Relaxed structures from a DFT study of these cases, among others:
- dicarbonyl(cyclopentadienyl)(ethyl)ruthenium adsorbed on a full inhibitor layer of acetylacetone (enol) (bound by Hacac + NH2* → C5H7O2* + NH3; 3.4 per nm²) on amorphous Si3N4 with 4.3 NH2 and 4.3 NH per nm²
- the reaction [C5H7O2]* + RuCpEt(CO)2 → [C5H7O2]Ru(C5H5)Et(CO)* + CO (RuCpEt(CO)2 = dicarbonyl(cyclopentadienyl)(ethyl)ruthenium) at a full inhibitor layer of acetylacetone (enol) (bound by Hacac + NH2* → C5H7O2* + NH3; 3.4 per nm²) on amorphous Si3N4 with 4.3 NH2 and 4.3 NH per nm²
- the reaction RuCpEt(CO)2 → RuC9H10O2* (in which the surface's Si-N bond parts; RuCpEt(CO)2 = dicarbonyl(cyclopentadienyl)(ethyl)ruthenium) at a full inhibitor layer of acetylacetone (enol) (bound by Hacac + NH2* → C5H7O2* + NH3; 3.4 per nm²) on amorphous Si3N4 with 4.3 NH2 and 4.3 NH per nm²
- the reaction N-H* + RuCpEt(CO)2 → N-RuEt(CO)2* + CpH (RuCpEt(CO)2 = dicarbonyl(cyclopentadienyl)(ethyl)ruthenium) at a full inhibitor layer of acetylacetone (enol) (bound by Hacac + NH2* → C5H7O2* + NH3; 3.4 per nm²) on amorphous Si3N4 with 4.3 NH2 and 4.3 NH per nm²
- the reaction RuCpEt(CO)2 → Ru(C5H5)Et(CO)* + CO (RuCpEt(CO)2 = dicarbonyl(cyclopentadienyl)(ethyl)ruthenium) at a full inhibitor layer of acetylacetone (enol) (bound by Hacac + NH2* → C5H7O2* + NH3; 3.4 per nm²) on amorphous Si3N4 with 4.3 NH2 and 4.3 NH per nm²
- dicarbonyl(cyclopentadienyl)(ethyl)ruthenium adsorbed on a full inhibitor layer of acetylacetone (enol) (bound by Hacac + NH2* → C5H7O2* + NH3; 3.4 per nm²), less one molecule per cell, on amorphous Si3N4 with 4.3 NH2 and 4.3 NH per nm²
- the reaction RuCpEt(CO)2 → RuC9H10O2* (in which the surface's Si-N bond parts; RuCpEt(CO)2 = dicarbonyl(cyclopentadienyl)(ethyl)ruthenium) at a full inhibitor layer of acetylacetone (enol) (bound by Hacac + NH2* → C5H7O2* + NH3; 3.4 per nm²), less one molecule per cell, on amorphous Si3N4 with 4.3 NH2 and 4.3 NH per nm²
- the reaction [C5H7O2]* + RuCpEt(CO)2 → [C5H7O2]Ru(C5H5)Et(CO)* + CO (RuCpEt(CO)2 = dicarbonyl(cyclopentadienyl)(ethyl)ruthenium) at a full inhibitor layer of acetylacetone (enol) (bound by Hacac + NH2* → C5H7O2* + NH3; 3.4 per nm²), less one molecule per cell, on amorphous Si3N4 with 4.3 NH2 and 4.3 NH per nm²

They can include metastable forms and reference structures, such as a clean host or a free molecule. Learned potentials proposed many of the starting structures, and made any amorphous part.

A slab (C24H53N43O8RuSi31), relaxed in r2SCAN+rVV10 with the first 39 atoms held:
160
Lattice="10.7284 0 0 0.5929 10.8538 0 0 0 30" pbc="T T F"
H 2.188 4.547 6
H 5.754 2.33 6.18
H 10.494 4.261 6.169
H 3.997 7.335 6.398
H 6.981 8.052 6.417
H 3.483 2.948 6.589
H 6.258 10.457 6.727
H 5.228 4.859 6.786
Si 1.007 4.577 6.898
H 1.956 8.568 7.009
H 10.335 1.802 7.178
N 3.734 6.919 7.282
Si 5.192 1.868 7.478
N 3.711 2.662 7.536
N 8.811 6.255 7.483
H 2.967 10.382 7.474
N 5.474 0.144 7.553
H 8.732 0.884 7.606
H 11.187 8.916 7.608
N 0.959 6.191 7.706
Si 7.428 7.49 7.714
N 8.138 0.096 7.828
Si 4.791 5.75 7.882
Si 2.231 7.385 7.867
N 10.335 8.554 8.019
N 1.193 3.546 8.275
Si 10.277 6.88 8.401
N 3.258 10.443 8.433
Si 10.619 2.415 8.501
N 6.178 6.616 8.522
Si 6.697 0.455 8.707
N 6.376 2.136 8.839
Si 2.889 3.427 8.774
Si 9.291 9.658 8.783
Si 8.696 4.95 8.914
N 7.897 8.588 8.904
N 9.094 3.269 8.985
N 3.942 4.813 9.137
N 2.371 7.853 9.543
Si 2.267 0.806 9.611
N 0.543 1.137 9.557
Si 3.473 9.267 9.638
Si 7.487 3.037 9.843
N 9.799 5.957 9.791
N 7.275 4.748 9.898
N 3.076 2.281 10.012
N 4.978 8.654 10
Si 6.633 8.927 10.028
Si 6.42 6.211 10.214
N 7.12 10.531 10.336
N 9.667 10.496 10.307
Si 3.935 5.093 10.826
N 3.406 10.574 10.803
Si 10.544 0.244 10.893
Si 1.962 7.074 11.108
N 7.023 7.606 11.092
N 5.002 6.303 11.22
N 2.307 5.339 11.292
N 7.78 2.498 11.489
Si 10.003 5.767 11.468
Si 8.446 10.296 11.491
Si 3.678 2.461 11.635
N 4.666 3.808 11.647
Si 4.708 7.965 11.617
N 11.1 7.052 11.746
N 0.971 9.688 11.665
N 10.499 4.122 11.832
N 3.039 7.998 12.13
N 4.756 1.259 12.18
N 10.488 1.372 12.239
Si 9.443 2.756 12.218
Si 4.379 10.707 12.242
Si 1.438 4.248 12.349
N 8.973 8.839 12.377
H 5.081 4.116 12.526
Si 7.893 7.531 12.537
Si 10.658 8.556 12.46
Si 6.454 1.706 12.574
N 2.221 2.711 12.592
N 8.708 6.052 12.554
N 5.281 9.295 12.589
N 7.434 0.354 12.858
Si 2.162 9.343 12.899
H 8.18 5.312 13.01
Si 1.279 1.378 13.202
N 2.949 10.848 13.316
H 3.805 6.014 13.553
H 5.212 9.049 13.587
H 7.944 10.657 13.699
O 1.279 4.936 13.857
O 6.901 7.603 13.88
N 0.89 8.747 13.9
O 6.263 2.349 14.039
N 9.057 3.117 13.969
H 8.183 3.713 14.121
H 3.851 4.407 14.308
H 8.899 2.259 14.499
H 9.805 3.634 14.465
N 6.672 4.471 14.516
C 3.56 5.452 14.453
H 1.021 8.061 14.635
H 10.208 10.781 14.621
O 0.611 1.642 14.683
C 2.112 5.478 14.751
C 6.279 3.329 15.021
H 9.308 7.916 14.964
O 4.283 8.434 14.973
C 7.199 7.651 15.193
H 6.681 5.171 15.254
H 4.138 5.842 15.283
H 8.809 6.281 15.363
H 7.077 10.776 15.515
C 8.599 7.334 15.56
H 2.995 2.588 15.673
C 9.883 10.735 15.657
H 3.896 0.528 15.788
H 9.125 9.964 15.773
H 8.862 0.848 15.937
C 1.145 1.535 15.933
O 10.278 4.799 15.921
C 1.624 5.93 15.938
H 1.567 3.553 16.021
C 4.875 8.283 16.048
C 6.278 7.927 16.156
C 2.075 2.627 16.265
C 6.03 0.312 16.409
C 4.658 0.662 16.542
C 0.335 5.569 16.484
H 2.33 6.412 16.601
H 8.794 7.543 16.608
C 11.036 10.411 16.574
C 0.765 0.552 16.77
Ru 5.9 2.607 16.846
H 8.575 2.815 16.888
H 7.923 4.425 16.937
H 6.667 7.896 17.166
H 3.134 8.825 17.169
O 11.032 9.377 17.23
H 2.342 2.644 17.316
C 5.191 4.186 17.344
C 4.146 8.465 17.347
C 7.799 3.428 17.365
C 6.681 0.548 17.642
H 1.286 0.482 17.718
O 4.743 5.211 17.687
H 7.727 0.393 17.855
C 4.478 1.124 17.875
C 10.769 6.092 17.863
H 10.933 7.17 17.909
H 4.122 7.513 17.884
H 4.688 9.173 17.979
H 9.752 5.838 18.153
H 3.552 1.438 18.327
C 5.72 1.048 18.56
H 0.737 5.631 18.57
C 8.059 3.482 18.863
H 9.055 3.888 19.08
H 8.016 2.494 19.325
H 7.327 4.11 19.376
H 5.895 1.315 19.59

A slab (C15H43N43O6Si31), relaxed in r2SCAN+rVV10 with the first 39 atoms held:
138
Lattice="10.7284 0 0 0.5929 10.8538 0 0 0 27.5" pbc="T T F"
H 2.188 4.547 6
H 5.754 2.33 6.18
H 10.494 4.261 6.169
H 3.997 7.335 6.398
H 6.981 8.052 6.417
H 3.483 2.948 6.589
H 6.258 10.457 6.727
H 5.228 4.859 6.786
Si 1.007 4.577 6.898
H 1.956 8.568 7.009
H 10.335 1.802 7.178
N 3.734 6.919 7.282
Si 5.192 1.868 7.478
N 3.711 2.662 7.536
N 8.811 6.255 7.483
H 2.967 10.382 7.474
N 5.474 0.144 7.553
H 8.732 0.884 7.605
H 11.187 8.916 7.608
N 0.959 6.191 7.706
Si 7.428 7.49 7.714
N 8.138 0.096 7.828
Si 4.791 5.75 7.882
Si 2.231 7.385 7.867
N 10.335 8.554 8.019
N 1.193 3.546 8.275
Si 10.277 6.88 8.401
N 3.258 10.443 8.433
Si 10.619 2.415 8.501
N 6.178 6.616 8.522
Si 6.697 0.455 8.707
N 6.376 2.136 8.839
Si 2.889 3.427 8.774
Si 9.291 9.658 8.783
Si 8.696 4.95 8.914
N 7.897 8.588 8.904
N 9.094 3.269 8.985
N 3.942 4.813 9.137
N 2.371 7.853 9.543
Si 2.257 0.797 9.61
N 0.536 1.132 9.556
Si 3.485 9.263 9.632
Si 7.501 3.026 9.84
N 9.794 5.966 9.79
N 7.275 4.738 9.894
N 3.066 2.266 10.001
N 4.985 8.641 10.012
Si 6.645 8.917 10.039
Si 6.426 6.198 10.215
N 7.106 10.53 10.346
N 9.652 10.51 10.321
Si 3.932 5.097 10.825
N 3.422 10.567 10.799
Si 10.535 0.257 10.901
Si 1.961 7.077 11.11
N 7.053 7.584 11.087
N 5.013 6.294 11.239
N 2.312 5.347 11.315
N 7.802 2.45 11.454
Si 10.022 5.76 11.456
Si 8.427 10.34 11.516
Si 3.667 2.449 11.617
N 4.651 3.787 11.579
Si 4.7 7.954 11.622
N 0.972 9.683 11.638
N 11.101 7.062 11.743
N 10.517 4.123 11.811
N 3.036 7.993 12.141
N 4.747 1.268 12.234
Si 4.391 10.698 12.241
N 10.508 1.362 12.263
Si 9.445 2.77 12.296
H 5.155 3.993 12.439
Si 1.431 4.24 12.35
Si 10.644 8.572 12.442
N 8.957 8.863 12.388
Si 6.465 1.775 12.544
N 8.717 6.034 12.539
Si 7.914 7.516 12.531
N 2.228 2.711 12.593
N 5.29 9.277 12.598
N 7.4 0.393 12.906
Si 2.153 9.349 12.876
Si 1.289 1.374 13.206
H 8.567 5.333 13.257
N 2.96 10.83 13.303
H 5.219 9.031 13.593
H 7.821 10.664 13.714
N 6.214 2.907 13.803
H 3.709 6.076 13.76
N 9.053 3.182 13.912
O 1.242 4.882 13.895
O 6.956 7.566 13.914
N 0.871 8.782 13.892
H 3.845 4.343 14.094
H 7.026 3.391 14.168
H 9.735 3.732 14.438
H 8.772 2.404 14.496
H 5.518 2.704 14.504
C 3.533 5.303 14.511
H 0.994 8.1 14.63
O 0.811 1.621 14.78
H 9.475 0.1 14.918
C 2.09 5.236 14.859
O 4.32 8.263 14.994
H 9.299 8.474 14.989
H 3.482 1.63 15.113
H 9.151 6.728 15.205
C 7.3 7.78 15.191
H 4.142 5.527 15.385
C 8.746 7.693 15.519
C 1.531 1.219 15.857
C 9.329 0.211 15.996
C 2.874 1.85 15.997
O 10.11 4.821 16.021
H 2.757 2.936 16.062
C 1.647 5.522 16.114
C 4.943 8.205 16.057
H 9.254 1.28 16.209
C 6.379 8.05 16.162
H 9.01 10.552 16.303
C 0.3 5.372 16.628
H 8.932 7.828 16.582
C 1.053 0.322 16.742
C 11.093 10.474 16.737
H 2.395 5.883 16.809
H 3.391 1.49 16.885
H 6.791 8.137 17.16
H 3.132 8.444 17.183
C 4.195 8.3 17.365
O 10.965 9.441 17.389
H 1.718 0.025 17.545
C 10.8 5.938 18.008
H 10.987 7.017 18.002
H 4.356 7.395 17.958
H 4.583 9.13 17.963
H 9.778 5.74 18.326
H 0.771 5.495 18.722

A slab (C15H43N43O6Si31), relaxed in r2SCAN+rVV10 with the first 39 atoms held:
138
Lattice="10.7284 0 0 0.5929 10.8538 0 0 0 27.5" pbc="T T F"
H 2.188 4.547 6
H 5.754 2.33 6.18
H 10.494 4.261 6.169
H 3.997 7.335 6.398
H 6.981 8.052 6.417
H 3.483 2.948 6.589
H 6.258 10.457 6.727
H 5.228 4.859 6.786
Si 1.007 4.577 6.898
H 1.956 8.568 7.009
H 10.335 1.802 7.178
N 3.734 6.919 7.282
Si 5.192 1.868 7.478
N 3.711 2.662 7.536
N 8.811 6.255 7.483
H 2.967 10.382 7.474
N 5.474 0.144 7.553
H 8.732 0.884 7.605
H 11.187 8.916 7.608
N 0.959 6.191 7.706
Si 7.428 7.49 7.714
N 8.138 0.096 7.828
Si 4.791 5.75 7.882
Si 2.231 7.385 7.867
N 10.335 8.554 8.019
N 1.193 3.546 8.275
Si 10.277 6.88 8.401
N 3.258 10.443 8.433
Si 10.619 2.415 8.501
N 6.178 6.616 8.522
Si 6.697 0.455 8.707
N 6.376 2.136 8.839
Si 2.889 3.427 8.774
Si 9.291 9.658 8.783
Si 8.696 4.95 8.914
N 7.897 8.588 8.904
N 9.094 3.269 8.985
N 3.942 4.813 9.137
N 2.371 7.853 9.543
N 0.536 1.125 9.546
Si 2.257 0.796 9.61
Si 3.486 9.263 9.633
Si 7.5 3.029 9.84
N 9.793 5.967 9.79
N 7.274 4.742 9.889
N 3.064 2.267 10.003
N 4.986 8.642 10.016
Si 6.645 8.922 10.041
Si 6.428 6.2 10.213
N 9.653 10.489 10.319
N 7.111 10.533 10.355
Si 3.938 5.092 10.826
N 3.42 10.567 10.803
Si 10.53 0.248 10.889
Si 1.965 7.07 11.106
N 7.051 7.587 11.091
N 5.016 6.292 11.238
N 2.317 5.341 11.313
N 7.797 2.469 11.452
Si 10.024 5.755 11.455
Si 8.432 10.317 11.527
Si 3.673 2.446 11.615
N 4.655 3.785 11.587
Si 4.7 7.949 11.623
N 0.973 9.683 11.646
N 11.109 7.051 11.747
N 10.518 4.121 11.81
N 3.037 7.984 12.141
N 4.752 1.264 12.227
N 10.506 1.361 12.235
Si 4.394 10.698 12.244
Si 9.439 2.764 12.293
Si 1.431 4.234 12.341
H 5.167 3.985 12.444
Si 10.657 8.561 12.445
N 8.976 8.846 12.389
Si 6.476 1.761 12.546
N 8.72 6.029 12.541
Si 7.924 7.514 12.525
N 2.229 2.707 12.593
N 5.281 9.272 12.6
N 7.371 0.354 12.89
Si 2.157 9.344 12.871
Si 1.28 1.369 13.181
H 8.522 5.311 13.228
N 2.954 10.83 13.313
H 5.266 9.04 13.595
H 7.647 0.058 13.816
N 6.23 2.878 13.821
H 3.723 6.003 13.756
N 9.062 3.133 13.923
O 1.254 4.88 13.896
O 6.977 7.57 13.922
N 0.89 8.754 13.897
H 3.867 4.276 14.105
H 7.084 3.279 14.202
H 9.698 3.774 14.394
H 8.973 2.311 14.521
H 5.573 2.604 14.538
C 3.553 5.238 14.517
H 1.039 8.012 14.568
O 0.729 1.66 14.719
C 2.11 5.175 14.864
H 9.3 6.933 14.999
O 4.354 8.188 15.033
H 9.249 8.699 15.124
C 7.34 7.772 15.187
H 4.166 5.473 15.383
H 3.22 1.048 15.517
C 8.798 7.77 15.489
O 9.003 0.594 15.594
C 1.161 1.302 15.921
O 10.083 4.928 15.988
H 2.775 2.669 16.064
C 1.679 5.405 16.139
C 4.995 8.164 16.084
C 2.59 1.602 16.219
C 6.427 7.992 16.181
C 9.665 0.343 16.599
C 0.332 5.273 16.647
H 8.971 7.696 16.56
C 0.321 0.728 16.82
H 2.447 5.68 16.853
H 2.856 1.333 17.239
H 6.847 8.076 17.176
H 3.203 8.463 17.218
C 4.27 8.354 17.4
H 8.599 10.171 17.488
C 9.628 10.421 17.738
H 0.742 0.486 17.789
H 4.647 9.245 17.91
H 10.195 9.508 17.936
C 10.897 5.594 18.121
H 4.452 7.508 18.068
H 0.441 6.637 18.31
H 9.866 5.422 18.424
H 9.058 0.162 18.655
H 0.839 4.978 18.726

A slab (C24H53N43O8RuSi31), relaxed in r2SCAN+rVV10 with the first 39 atoms held:
160
Lattice="10.7284 0 0 0.5929 10.8538 0 0 0 30" pbc="T T F"
H 2.188 4.547 6
H 5.754 2.33 6.18
H 10.494 4.261 6.169
H 3.997 7.335 6.398
H 6.981 8.052 6.417
H 3.483 2.948 6.589
H 6.258 10.457 6.727
H 5.228 4.859 6.786
Si 1.007 4.577 6.898
H 1.956 8.568 7.009
H 10.335 1.802 7.178
N 3.734 6.919 7.282
Si 5.192 1.868 7.478
N 3.711 2.662 7.536
N 8.811 6.255 7.483
H 2.967 10.382 7.474
N 5.474 0.144 7.553
H 8.732 0.884 7.606
H 11.187 8.916 7.608
N 0.959 6.191 7.706
Si 7.428 7.49 7.714
N 8.138 0.096 7.828
Si 4.791 5.75 7.882
Si 2.231 7.385 7.867
N 10.335 8.554 8.019
N 1.193 3.546 8.275
Si 10.277 6.88 8.401
N 3.258 10.443 8.433
Si 10.619 2.415 8.501
N 6.178 6.616 8.522
Si 6.697 0.455 8.707
N 6.376 2.136 8.839
Si 2.889 3.427 8.774
Si 9.291 9.658 8.783
Si 8.696 4.95 8.914
N 7.897 8.588 8.904
N 9.094 3.269 8.985
N 3.942 4.813 9.137
N 2.371 7.853 9.543
Si 2.272 0.802 9.611
N 0.554 1.155 9.56
Si 3.486 9.262 9.629
N 9.794 5.962 9.793
Si 7.498 3.025 9.866
N 7.279 4.743 9.906
N 3.066 2.278 10.014
N 4.992 8.651 9.991
Si 6.645 8.929 10.037
Si 6.418 6.2 10.216
N 7.115 10.537 10.332
N 9.661 10.576 10.286
Si 3.923 5.08 10.828
N 3.431 10.564 10.792
Si 10.541 0.289 10.887
Si 1.98 7.06 11.094
N 7.006 7.602 11.125
N 4.985 6.297 11.189
N 2.302 5.326 11.333
N 7.792 2.48 11.51
Si 10.024 5.769 11.46
Si 8.448 10.377 11.476
Si 3.662 2.442 11.636
N 4.638 3.79 11.622
Si 4.733 7.952 11.599
N 0.992 9.703 11.581
N 0.396 7.056 11.726
N 10.479 4.129 11.872
N 3.054 8.003 12.102
N 4.745 1.249 12.195
Si 4.403 10.69 12.23
N 10.495 1.363 12.282
Si 9.409 2.756 12.328
N 9.014 8.885 12.259
Si 1.413 4.234 12.389
Si 10.678 8.585 12.374
H 5.149 4.009 12.472
Si 7.953 7.593 12.525
Si 6.443 1.752 12.645
N 2.209 2.702 12.623
N 8.738 6.097 12.552
N 5.292 9.269 12.592
Si 2.172 9.363 12.81
N 7.418 0.367 12.897
Si 1.284 1.343 13.226
H 8.537 5.395 13.248
N 2.97 10.821 13.287
H 5.312 9.061 13.599
H 7.783 10.574 13.643
H 3.263 6.624 13.707
O 6.035 5.703 13.781
N 0.902 8.774 13.827
H 3.828 4.981 13.932
N 6.122 2.648 14.016
O 1.199 4.842 13.957
O 7.209 7.923 13.994
N 9.085 3.005 14.058
H 5.149 2.594 14.284
C 3.334 5.815 14.436
H 9.283 2.106 14.495
H 9.808 3.605 14.474
C 6.611 4.988 14.48
H 1.041 8.041 14.51
O 0.752 1.435 14.811
C 2.012 5.354 14.885
H 9.347 6.549 15.017
H 9.669 8.282 15.018
H 3.507 1.41 15.109
H 2.81 3.023 15.247
O 4.748 8.66 15.25
H 7.922 1.014 15.26
H 3.95 6.139 15.268
C 7.628 7.822 15.254
Ru 7.275 3.641 15.48
C 9.063 7.499 15.479
H 10.583 10.508 15.644
C 2.886 2.056 15.74
C 1.548 1.436 15.909
H 4.686 3.884 15.896
C 7.55 1.341 16.218
O 10.567 3.936 16.211
C 1.685 5.388 16.208
C 6.795 8.069 16.306
C 5.409 8.491 16.277
H 5.419 0.836 16.37
H 9.294 7.454 16.538
C 5.498 3.814 16.62
H 3.376 2.183 16.7
H 11.191 9.226 16.662
C 10.617 10.159 16.674
C 0.652 4.611 16.842
C 8.091 4.684 16.788
H 7.14 10.435 16.81
C 6.381 0.669 16.865
H 2.411 5.868 16.853
C 1.183 0.973 17.125
H 9.264 2.41 17.074
H 5.414 2.849 17.119
H 9.624 9.947 17.068
C 8.266 2.004 17.186
H 5.511 5.902 17.217
H 7.24 7.948 17.286
H 3.862 9.337 17.485
C 0.019 0.237 17.603
C 5.331 4.914 17.649
O 8.454 5.369 17.644
C 4.758 8.732 17.618
H 1.872 1.216 17.927
H 4.313 4.909 18.061
H 4.473 7.771 18.058
C 6.455 1.136 18.282
C 0.67 4.578 18.349
H 5.442 9.208 18.322
C 7.556 1.893 18.454
H 6.018 4.8 18.489
H 10.677 3.855 18.722
H 1.668 4.321 18.712
H 0.429 5.569 18.744
O 10.45 0.283 18.791
H 5.721 0.891 19.038
H 7.89 2.345 19.377

A slab (C19H47N43O8RuSi31), relaxed in r2SCAN+rVV10 with the first 39 atoms held:
149
Lattice="10.7284 0 0 0.5929 10.8538 0 0 0 30" pbc="T T F"
H 2.188 4.547 6
H 5.754 2.33 6.18
H 10.494 4.261 6.169
H 3.997 7.335 6.398
H 6.981 8.052 6.417
H 3.483 2.948 6.589
H 6.258 10.457 6.727
H 5.228 4.859 6.786
Si 1.007 4.577 6.898
H 1.956 8.568 7.009
H 10.335 1.802 7.178
N 3.734 6.919 7.282
Si 5.192 1.868 7.478
N 3.711 2.662 7.536
N 8.811 6.255 7.483
H 2.967 10.382 7.474
N 5.474 0.144 7.553
H 8.732 0.884 7.606
H 11.187 8.916 7.608
N 0.959 6.191 7.706
Si 7.428 7.49 7.714
N 8.138 0.096 7.828
Si 4.791 5.75 7.882
Si 2.231 7.385 7.867
N 10.335 8.554 8.019
N 1.193 3.546 8.275
Si 10.277 6.88 8.401
N 3.258 10.443 8.433
Si 10.619 2.415 8.501
N 6.178 6.616 8.522
Si 6.697 0.455 8.707
N 6.376 2.136 8.839
Si 2.889 3.427 8.774
Si 9.291 9.658 8.783
Si 8.696 4.95 8.914
N 7.897 8.588 8.904
N 9.094 3.269 8.985
N 3.942 4.813 9.137
N 2.371 7.853 9.543
Si 2.279 0.803 9.609
N 0.563 1.154 9.551
Si 3.49 9.261 9.629
Si 7.492 3.029 9.849
N 9.786 5.974 9.798
N 7.277 4.744 9.901
N 3.074 2.281 10.016
N 4.994 8.647 9.997
Si 6.646 8.927 10.041
Si 6.421 6.203 10.218
N 7.121 10.537 10.332
N 9.669 10.576 10.276
Si 3.923 5.081 10.831
N 3.442 10.566 10.789
Si 10.55 0.284 10.876
Si 1.982 7.061 11.105
N 7.012 7.603 11.131
N 4.989 6.295 11.191
N 2.305 5.325 11.356
N 7.784 2.47 11.479
Si 10.012 5.778 11.467
Si 8.461 10.368 11.467
Si 3.669 2.447 11.639
N 4.652 3.793 11.629
Si 4.732 7.949 11.611
N 1.004 9.7 11.573
N 0.4 7.052 11.747
N 10.47 4.129 11.843
N 3.055 7.999 12.118
N 4.756 1.253 12.195
N 9.029 8.885 12.241
Si 4.411 10.691 12.226
N 10.501 1.376 12.254
Si 9.406 2.762 12.279
Si 1.395 4.226 12.393
Si 10.687 8.591 12.379
H 5.117 4.049 12.492
Si 7.96 7.607 12.535
Si 6.462 1.734 12.603
N 2.221 2.71 12.624
N 8.721 6.098 12.565
N 5.293 9.272 12.594
Si 2.18 9.372 12.814
N 7.436 0.362 12.88
Si 1.287 1.353 13.209
H 8.6 5.446 13.331
N 2.976 10.833 13.276
H 5.306 9.062 13.604
H 7.859 10.615 13.675
N 0.899 8.821 13.835
O 5.766 5.985 13.929
H 3.03 6.6 13.878
N 6.193 2.591 14.034
N 9.003 3.005 13.987
O 1.082 4.743 13.98
H 3.707 4.998 14.048
O 7.237 7.982 13.993
H 8.895 2.054 14.349
H 5.215 2.535 14.296
H 9.807 3.371 14.517
C 6.421 5.226 14.509
C 3.144 5.77 14.578
H 1.013 8.142 14.575
O 0.737 1.474 14.767
H 9.364 0.15 15.024
C 1.857 5.18 14.976
H 9.658 8.63 15.012
H 9.461 6.881 15.058
Ru 7.25 3.842 15.206
O 4.71 8.63 15.219
H 3.451 1.146 15.274
C 7.659 8.022 15.258
H 3.723 6.102 15.432
C 9.111 7.82 15.498
H 2.795 2.711 15.776
C 1.411 1.116 15.888
C 2.799 1.642 16
H 4.748 3.492 15.971
C 9.144 0.306 16.084
C 5.384 8.54 16.249
H 9.084 1.384 16.263
O 10.413 3.593 16.254
C 1.534 5.061 16.294
C 6.808 8.282 16.291
H 8.799 10.674 16.354
C 8.13 4.861 16.525
C 5.648 3.662 16.565
H 9.353 7.84 16.556
C 0.862 0.345 16.85
C 0.496 4.261 16.896
C 10.854 10.606 16.932
H 3.206 1.49 16.998
H 5.908 2.701 17.036
H 2.236 5.525 16.977
H 5.196 5.696 17.164
H 7.266 8.274 17.272
O 8.512 5.499 17.404
H 3.632 8.755 17.46
C 5.356 4.713 17.617
C 4.711 8.715 17.59
H 1.506 0.088 17.682
O 10.638 9.704 17.734
H 5.054 9.651 18.043
H 4.448 4.46 18.178
H 6.165 4.821 18.34
H 4.986 7.916 18.28
C 0.484 4.226 18.402
H 10.43 3.559 18.754
H 1.454 3.891 18.78
H 0.317 5.232 18.794

A slab (C15H43N43O6Si31), relaxed in r2SCAN+rVV10 with the first 39 atoms held:
138
Lattice="10.7284 0 0 0.5929 10.8538 0 0 0 27.5" pbc="T T F"
H 2.188 4.547 6
H 5.754 2.33 6.18
H 10.494 4.261 6.169
H 3.997 7.335 6.398
H 6.981 8.052 6.417
H 3.483 2.948 6.589
H 6.258 10.457 6.727
H 5.228 4.859 6.786
Si 1.007 4.577 6.898
H 1.956 8.568 7.009
H 10.335 1.802 7.178
N 3.734 6.919 7.282
Si 5.192 1.868 7.478
N 3.711 2.662 7.536
N 8.811 6.255 7.483
H 2.967 10.382 7.474
N 5.474 0.144 7.553
H 8.732 0.884 7.605
H 11.187 8.916 7.608
N 0.959 6.191 7.706
Si 7.428 7.49 7.714
N 8.138 0.096 7.828
Si 4.791 5.75 7.882
Si 2.231 7.385 7.867
N 10.335 8.554 8.019
N 1.193 3.546 8.275
Si 10.277 6.88 8.401
N 3.258 10.443 8.433
Si 10.619 2.415 8.501
N 6.178 6.616 8.522
Si 6.697 0.455 8.707
N 6.376 2.136 8.839
Si 2.889 3.427 8.774
Si 9.291 9.658 8.783
Si 8.696 4.95 8.914
N 7.897 8.588 8.904
N 9.094 3.269 8.985
N 3.942 4.813 9.137
N 2.371 7.853 9.543
Si 2.257 0.797 9.61
N 0.536 1.132 9.556
Si 3.485 9.263 9.632
Si 7.501 3.026 9.841
N 9.794 5.966 9.79
N 7.275 4.738 9.894
N 3.065 2.266 10.001
N 4.986 8.641 10.011
Si 6.645 8.918 10.039
Si 6.426 6.198 10.215
N 7.106 10.53 10.346
N 9.652 10.51 10.321
Si 3.932 5.097 10.825
N 3.422 10.567 10.799
Si 10.534 0.257 10.901
Si 1.961 7.077 11.109
N 7.053 7.585 11.087
N 5.013 6.294 11.238
N 2.312 5.347 11.315
N 7.802 2.45 11.454
Si 10.022 5.76 11.456
Si 8.427 10.34 11.516
Si 3.666 2.449 11.617
N 4.651 3.787 11.58
Si 4.7 7.954 11.622
N 0.972 9.684 11.638
N 11.102 7.062 11.743
N 10.517 4.123 11.811
N 3.036 7.993 12.141
N 4.747 1.268 12.235
Si 4.39 10.698 12.241
N 10.507 1.363 12.263
Si 9.444 2.77 12.296
H 5.155 3.993 12.44
Si 1.431 4.24 12.35
Si 10.645 8.572 12.442
N 8.957 8.863 12.388
Si 6.465 1.775 12.544
N 8.718 6.034 12.539
Si 7.914 7.516 12.531
N 2.228 2.711 12.592
N 5.29 9.277 12.598
N 7.4 0.393 12.905
Si 2.153 9.349 12.876
Si 1.288 1.374 13.206
H 8.565 5.332 13.255
N 2.959 10.83 13.303
H 5.219 9.031 13.593
H 7.82 10.664 13.713
N 6.214 2.907 13.803
H 3.709 6.076 13.757
N 9.053 3.183 13.913
O 1.242 4.882 13.895
O 6.956 7.565 13.913
N 0.872 8.78 13.891
H 3.846 4.343 14.09
H 7.027 3.39 14.168
H 9.737 3.731 14.438
H 8.772 2.405 14.497
H 5.519 2.703 14.505
C 3.534 5.303 14.508
H 0.995 8.098 14.628
O 0.809 1.622 14.779
H 9.479 0.099 14.912
C 2.091 5.235 14.858
O 4.319 8.263 14.993
H 9.303 8.449 14.982
H 3.475 1.649 15.111
H 9.139 6.708 15.222
C 7.298 7.776 15.192
H 4.145 5.527 15.38
C 8.743 7.681 15.523
C 1.528 1.219 15.856
C 9.328 0.202 15.99
C 2.87 1.854 16
O 10.116 4.813 16.027
H 2.748 2.939 16.079
C 1.651 5.52 16.114
C 4.941 8.202 16.056
H 9.246 1.268 16.21
C 6.377 8.046 16.162
H 9.012 10.535 16.291
C 0.306 5.367 16.632
H 8.929 7.829 16.583
C 1.052 0.318 16.739
C 11.094 10.468 16.732
H 2.4 5.881 16.807
H 3.391 1.485 16.881
H 6.787 8.131 17.16
H 3.13 8.451 17.181
C 4.191 8.293 17.364
O 10.968 9.435 17.383
H 1.716 0.022 17.541
H 4.34 7.378 17.946
C 10.806 5.935 18.011
H 10.969 7.018 17.995
H 4.588 9.11 17.973
H 9.793 5.717 18.341
H 0.796 5.516 18.721
